Relaxed structures: Im-3m Ta(110) on Pm-3m ScPt3(100)

6 cells of Ta(110) on 3 of ScPt3(100), with [1-1-1] along [011]; the film is strained by +4.5% and −1.5% in the plane and −1.6% along its normal. The learned potential PET-MAD placed the film on the substrate, for up to three pairs of terminations. DFT then relaxed up to 6 Å on each side of the interface, with the rest of the substrate held and the rest of the film rigid, and the same atoms of each slab alone.

The interface (Pt27Sc9Ta30), relaxed in r2SCAN+rVV10:
66
Lattice="3.9734 3.9734 0 -7.9469 3.9734 0 0 0 34.56" pbc="T T F"
Sc -3.973 3.972 6.703
Sc 0 3.972 6.703
Sc -3.973 7.946 6.703
Pt -1.989 1.986 6.779
Pt 1.984 1.986 6.779
Pt -1.989 5.959 6.779
Pt -3.973 1.986 8.724
Pt 0.001 1.986 8.724
Pt -5.961 3.974 8.723
Pt -1.987 3.974 8.723
Pt 1.986 3.974 8.723
Pt -3.973 5.96 8.724
Pt -1.987 1.988 10.721
Pt 1.987 1.988 10.721
Sc -3.975 3.972 10.72
Sc -0.002 3.972 10.72
Sc 3.971 3.972 10.72
Pt -1.987 5.961 10.721
Pt 0.002 1.985 12.695
Pt -5.961 3.973 12.705
Pt -1.995 3.973 12.702
Pt 1.994 3.973 12.702
Pt -3.974 5.959 12.697
Pt -0.003 5.96 12.695
Sc -0.001 3.972 14.634
Pt -1.988 1.986 14.676
Sc -7.928 3.969 14.668
Sc -3.994 3.975 14.668
Pt -5.948 5.963 14.682
Pt -2 5.955 14.682
Pt 0.049 2.026 16.694
Pt -2.047 3.909 16.709
Pt 2.045 4.035 16.709
Pt -0.051 5.918 16.695
Pt -5.961 3.972 16.773
Pt -3.974 5.959 16.77
Ta 0.115 0.174 18.741
Ta -4.091 3.796 18.741
Ta 2.109 2.147 18.771
Ta -2.111 5.796 18.772
Ta -0.998 2.978 18.901
Ta 0.995 4.963 18.901
Ta -5.962 3.969 21.007
Ta -3.976 5.956 21.002
Ta 0.646 2.622 21.12
Ta -2.643 3.332 21.124
Ta 2.639 4.606 21.124
Ta -0.65 5.315 21.12
Ta -0.996 2.974 23.366
Ta -4.307 3.637 23.366
Ta -7.618 4.299 23.366
Ta 0.991 4.961 23.366
Ta -2.32 5.623 23.366
Ta -5.631 6.286 23.366
Ta 0.66 2.646 25.698
Ta -2.651 3.308 25.698
Ta -5.962 3.971 25.698
Ta 2.647 4.633 25.698
Ta -0.664 5.295 25.698
Ta -3.975 5.957 25.698
Ta 0.328 0.329 27.858
Ta 2.314 2.316 27.858
Ta -0.997 2.978 27.858
Ta -4.308 3.64 27.858
Ta 0.99 4.965 27.858
Ta -2.321 5.627 27.858

The strained slab of Im-3m Ta(110) alone (Ta30), relaxed in r2SCAN+rVV10:
30
Lattice="3.9734 3.9734 0 -7.9469 3.9734 0 0 0 22.4" pbc="T T F"
Ta -0.995 2.963 6.718
Ta -4.306 3.625 6.718
Ta -7.618 4.288 6.718
Ta 0.991 4.95 6.718
Ta -2.32 5.612 6.718
Ta -5.631 6.274 6.718
Ta 0.66 2.631 8.906
Ta -2.651 3.293 8.907
Ta -5.962 3.956 8.906
Ta 2.647 4.618 8.907
Ta -0.664 5.28 8.907
Ta -3.975 5.942 8.907
Ta -0.996 2.961 11.2
Ta -4.307 3.623 11.2
Ta -7.618 4.286 11.2
Ta 0.991 4.948 11.2
Ta -2.32 5.61 11.2
Ta -5.631 6.272 11.2
Ta 0.66 2.633 13.532
Ta -2.651 3.295 13.532
Ta -5.962 3.958 13.532
Ta 2.647 4.62 13.532
Ta -0.664 5.282 13.532
Ta -3.975 5.944 13.532
Ta -0.997 2.965 15.692
Ta -4.308 3.627 15.692
Ta -7.619 4.289 15.692
Ta 0.99 4.952 15.692
Ta -2.321 5.614 15.692
Ta -5.632 6.276 15.692

The interface (Pt27Sc9Ta30), relaxed in r2SCAN+rVV10:
66
Lattice="3.9734 3.9734 0 -7.9469 3.9734 0 0 0 34.56" pbc="T T F"
Pt 0 1.985 6.674
Pt -5.961 3.972 6.674
Pt -1.988 3.972 6.674
Pt 1.986 3.972 6.674
Pt -3.974 5.959 6.674
Pt 0 5.959 6.674
Sc -7.945 3.973 8.527
Sc -3.971 3.973 8.527
Sc 0.002 3.973 8.527
Pt -1.987 1.986 8.589
Pt 1.986 1.986 8.589
Pt -1.987 5.96 8.589
Pt 0 1.986 10.553
Pt -5.961 3.973 10.553
Pt -1.987 3.973 10.553
Pt 1.986 3.972 10.553
Pt -3.974 5.959 10.553
Pt 0 5.959 10.553
Sc 0.002 0.002 12.514
Pt -1.991 1.983 12.528
Pt 1.989 1.988 12.528
Sc -3.975 3.973 12.517
Sc -0.004 3.97 12.513
Pt -1.988 5.959 12.528
Pt -3.972 2 14.524
Pt -0.002 1.985 14.529
Pt -5.985 3.975 14.521
Pt -1.966 3.97 14.521
Pt 1.984 3.972 14.517
Pt -3.978 5.945 14.525
Sc -3.975 3.973 16.328
Sc 3.897 3.916 16.358
Sc 0.069 4.027 16.358
Pt -1.925 2.052 16.649
Pt -1.988 5.96 16.624
Pt 1.917 1.917 16.651
Ta -0.008 1.984 18.781
Ta -3.466 2.468 18.84
Ta -4.501 5.468 18.843
Ta -6.43 3.485 18.858
Ta 1.98 3.97 18.878
Ta -1.539 4.452 18.856
Ta -1.681 2.307 21.077
Ta -4.978 2.98 21.145
Ta 3.653 3.655 21.112
Ta 0.3 4.282 21.111
Ta -2.989 4.956 21.146
Ta -6.286 5.631 21.078
Ta -0.01 1.982 23.399
Ta -3.322 2.644 23.399
Ta 1.976 3.969 23.399
Ta -1.335 4.631 23.399
Ta -4.646 5.293 23.399
Ta -2.66 7.28 23.399
Ta 1.646 1.654 25.731
Ta -1.666 2.316 25.731
Ta -4.977 2.978 25.731
Ta 3.632 3.641 25.731
Ta 0.321 4.303 25.731
Ta -2.99 4.965 25.731
Ta -0.011 1.986 27.891
Ta -3.323 2.648 27.891
Ta 1.975 3.973 27.891
Ta -1.336 4.635 27.891
Ta -4.647 5.297 27.891
Ta -2.66 7.284 27.891
